Relaxed structures: Fr2Mn2BrCl5

A uniaxial stress strained Fr2Mn2BrCl5 along [100]. Positive strain is tensile. Indices refer to the conventional cell of the ordered crystal (Amm2). On the hexagonal axes of the simpler crystal in which Br and Cl aren't told apart, [100] is of the type <0001>. The atoms and the rest of the lattice relaxed, so that the only stress is the imposed one.

Fr2Mn2BrCl5 (Amm2), +0.8% uniaxial strain along [100], spin-polarized, not the ground state, relaxed in HSE06:
{"group": "Amm2", "cell": {"a": 6.436, "b": 7.599, "c": 13.125}, "sites": [["Br", "2a", 0, 0, 0.8358], ["Cl", "2b", 0.5, 0, 0.1544], ["Cl", "4d", 0, 0.2256, 0.0749], ["Cl", "4e", 0.5, 0.2273, 0.9275], ["Fr", "2a", 0, 0, 0.3339], ["Fr", "2b", 0.5, 0, 0.666], ["Mn", "4c", 0.252, 0, 0.0025]]}

Fr2Mn2BrCl5 (Amm2), +0.8% uniaxial strain along [100], spin-polarized, not the ground state, relaxed in PBEsol:
{"group": "Amm2", "cell": {"a": 6.248, "b": 7.381, "c": 12.739}, "sites": [["Br", "2b", 0.5, 0, 0.167], ["Cl", "2a", 0, 0, 0.8424], ["Cl", "4d", 0, 0.2318, 0.0744], ["Cl", "4e", 0.5, 0.2303, 0.9232], ["Fr", "2a", 0, 0, 0.3344], ["Fr", "2b", 0.5, 0, 0.666], ["Mn", "4c", 0.2481, 0, 0.9974]]}

Fr2Mn2BrCl5 (Amm2), +0.8% uniaxial strain along [100], spin-polarized, not the ground state, relaxed in r2SCAN:
{"group": "Amm2", "cell": {"a": 6.355, "b": 7.509, "c": 12.959}, "sites": [["Br", "2b", 0.5, 0, 0.166], ["Cl", "2a", 0, 0, 0.8433], ["Cl", "4d", 0, 0.2305, 0.0739], ["Cl", "4e", 0.5, 0.2287, 0.9237], ["Fr", "2a", 0, 0, 0.3344], ["Fr", "2b", 0.5, 0, 0.666], ["Mn", "4c", 0.248, 0, 0.9975]]}

Fr2Mn2BrCl5 (Amm2), +0.8% uniaxial strain along [100], spin-polarized, not the ground state, relaxed in r2SCAN+rVV10:
{"group": "Amm2", "cell": {"a": 6.284, "b": 7.375, "c": 12.731}, "sites": [["Br", "2b", 0.5, 0, 0.1684], ["Cl", "2a", 0, 0, 0.8406], ["Cl", "4d", 0, 0.2346, 0.0757], ["Cl", "4e", 0.5, 0.2336, 0.922], ["Fr", "2a", 0, 0, 0.3347], ["Fr", "2b", 0.5, 0, 0.6659], ["Mn", "4c", 0.2483, 0, 0.9975]]}

Fr2Mn2BrCl5 (Amm2), +1.6% uniaxial strain along [100], spin-polarized, not the ground state, relaxed in HSE06:
{"group": "Amm2", "cell": {"a": 6.487, "b": 7.595, "c": 13.114}, "sites": [["Br", "2b", 0.5, 0, 0.1638], ["Cl", "2a", 0, 0, 0.8458], ["Cl", "4d", 0, 0.227, 0.0723], ["Cl", "4e", 0.5, 0.2249, 0.9254], ["Fr", "2a", 0, 0, 0.3339], ["Fr", "2b", 0.5, 0, 0.6661], ["Mn", "4c", 0.2478, 0, 0.9975]]}

Fr2Mn2BrCl5 (Amm2), +1.6% uniaxial strain along [100], spin-polarized, not the ground state, relaxed in PBEsol:
{"group": "Amm2", "cell": {"a": 6.297, "b": 7.375, "c": 12.72}, "sites": [["Br", "2b", 0.5, 0, 0.1669], ["Cl", "2a", 0, 0, 0.8426], ["Cl", "4d", 0, 0.2313, 0.0743], ["Cl", "4e", 0.5, 0.2298, 0.9234], ["Fr", "2a", 0, 0, 0.3342], ["Fr", "2b", 0.5, 0, 0.666], ["Mn", "4c", 0.248, 0, 0.9974]]}

Fr2Mn2BrCl5 (Amm2), +1.6% uniaxial strain along [100], spin-polarized, not the ground state, relaxed in r2SCAN:
{"group": "Amm2", "cell": {"a": 6.405, "b": 7.504, "c": 12.945}, "sites": [["Br", "2a", 0, 0, 0.8341], ["Cl", "2b", 0.5, 0, 0.1564], ["Cl", "4d", 0, 0.2284, 0.0761], ["Cl", "4e", 0.5, 0.23, 0.9262], ["Fr", "2a", 0, 0, 0.334], ["Fr", "2b", 0.5, 0, 0.6658], ["Mn", "4c", 0.252, 0, 0.0025]]}

Fr2Mn2BrCl5 (Amm2), +1.6% uniaxial strain along [100], spin-polarized, not the ground state, relaxed in r2SCAN+rVV10:
{"group": "Amm2", "cell": {"a": 6.334, "b": 7.369, "c": 12.71}, "sites": [["Br", "2b", 0.5, 0, 0.1683], ["Cl", "2a", 0, 0, 0.8406], ["Cl", "4d", 0, 0.2344, 0.0757], ["Cl", "4e", 0.5, 0.233, 0.9223], ["Fr", "2a", 0, 0, 0.3344], ["Fr", "2b", 0.5, 0, 0.6658], ["Mn", "4c", 0.2481, 0, 0.9975]]}

Fr2Mn2BrCl5 (Amm2), +2.4% uniaxial strain along [100], spin-polarized, not the ground state, relaxed in HSE06:
{"group": "Amm2", "cell": {"a": 6.539, "b": 7.59, "c": 13.095}, "sites": [["Br", "2b", 0.5, 0, 0.1637], ["Cl", "2a", 0, 0, 0.8459], ["Cl", "4d", 0, 0.2267, 0.0723], ["Cl", "4e", 0.5, 0.2243, 0.9256], ["Fr", "2a", 0, 0, 0.3335], ["Fr", "2b", 0.5, 0, 0.6661], ["Mn", "4c", 0.2476, 0, 0.9975]]}

Fr2Mn2BrCl5 (Amm2), +2.4% uniaxial strain along [100], spin-polarized, not the ground state, relaxed in PBEsol:
{"group": "Amm2", "cell": {"a": 6.347, "b": 7.37, "c": 12.704}, "sites": [["Br", "2b", 0.5, 0, 0.1667], ["Cl", "2a", 0, 0, 0.8428], ["Cl", "4d", 0, 0.2308, 0.0741], ["Cl", "4e", 0.5, 0.2293, 0.9236], ["Fr", "2a", 0, 0, 0.3341], ["Fr", "2b", 0.5, 0, 0.666], ["Mn", "4c", 0.248, 0, 0.9974]]}

Fr2Mn2BrCl5 (Amm2), +2.4% uniaxial strain along [100], spin-polarized, not the ground state, relaxed in r2SCAN:
{"group": "Amm2", "cell": {"a": 6.455, "b": 7.499, "c": 12.927}, "sites": [["Br", "2a", 0, 0, 0.8342], ["Cl", "2b", 0.5, 0, 0.1562], ["Cl", "4d", 0, 0.2279, 0.0759], ["Cl", "4e", 0.5, 0.2295, 0.9264], ["Fr", "2a", 0, 0, 0.334], ["Fr", "2b", 0.5, 0, 0.666], ["Mn", "4c", 0.252, 0, 0.0025]]}

Fr2Mn2BrCl5 (Amm2), +2.4% uniaxial strain along [100], spin-polarized, not the ground state, relaxed in r2SCAN+rVV10:
{"group": "Amm2", "cell": {"a": 6.383, "b": 7.363, "c": 12.693}, "sites": [["Br", "2b", 0.5, 0, 0.1682], ["Cl", "2a", 0, 0, 0.8408], ["Cl", "4d", 0, 0.234, 0.0755], ["Cl", "4e", 0.5, 0.2325, 0.9225], ["Fr", "2a", 0, 0, 0.3342], ["Fr", "2b", 0.5, 0, 0.6658], ["Mn", "4c", 0.248, 0, 0.9975]]}

Fr2Mn2BrCl5 (Amm2), +2.4% uniaxial strain along [100], other dimensions held, spin-polarized, not the ground state, relaxed in HSE06:
{"group": "Amm2", "cell": {"a": 6.539, "b": 7.61, "c": 13.159}, "sites": [["Br", "2b", 0.5, 0, 0.1632], ["Cl", "2a", 0, 0, 0.8465], ["Cl", "4d", 0, 0.2261, 0.0719], ["Cl", "4e", 0.5, 0.2239, 0.9259], ["Fr", "2a", 0, 0, 0.3335], ["Fr", "2b", 0.5, 0, 0.6662], ["Mn", "4c", 0.2476, 0, 0.9975]]}

Fr2Mn2BrCl5 (Amm2), +2.4% uniaxial strain along [100], other dimensions held, spin-polarized, not the ground state, relaxed in PBEsol:
{"group": "Amm2", "cell": {"a": 6.347, "b": 7.386, "c": 12.753}, "sites": [["Br", "2b", 0.5, 0, 0.1663], ["Cl", "2a", 0, 0, 0.8433], ["Cl", "4d", 0, 0.2304, 0.0738], ["Cl", "4e", 0.5, 0.2289, 0.9239], ["Fr", "2a", 0, 0, 0.334], ["Fr", "2b", 0.5, 0, 0.6661], ["Mn", "4c", 0.248, 0, 0.9974]]}

Fr2Mn2BrCl5 (Amm2), +2.4% uniaxial strain along [100], other dimensions held, spin-polarized, not the ground state, relaxed in r2SCAN:
{"group": "Amm2", "cell": {"a": 6.455, "b": 7.517, "c": 12.983}, "sites": [["Br", "2b", 0.5, 0, 0.1653], ["Cl", "2a", 0, 0, 0.8443], ["Cl", "4d", 0, 0.229, 0.0733], ["Cl", "4e", 0.5, 0.2274, 0.9244], ["Fr", "2a", 0, 0, 0.3339], ["Fr", "2b", 0.5, 0, 0.6661], ["Mn", "4c", 0.248, 0, 0.9975]]}

Fr2Mn2BrCl5 (Amm2), +2.4% uniaxial strain along [100], other dimensions held, spin-polarized, not the ground state, relaxed in r2SCAN+rVV10:
{"group": "Amm2", "cell": {"a": 6.383, "b": 7.383, "c": 12.758}, "sites": [["Br", "2b", 0.5, 0, 0.1676], ["Cl", "2a", 0, 0, 0.8415], ["Cl", "4d", 0, 0.2335, 0.0751], ["Cl", "4e", 0.5, 0.232, 0.9228], ["Fr", "2a", 0, 0, 0.3341], ["Fr", "2b", 0.5, 0, 0.666], ["Mn", "4c", 0.248, 0, 0.9975]]}
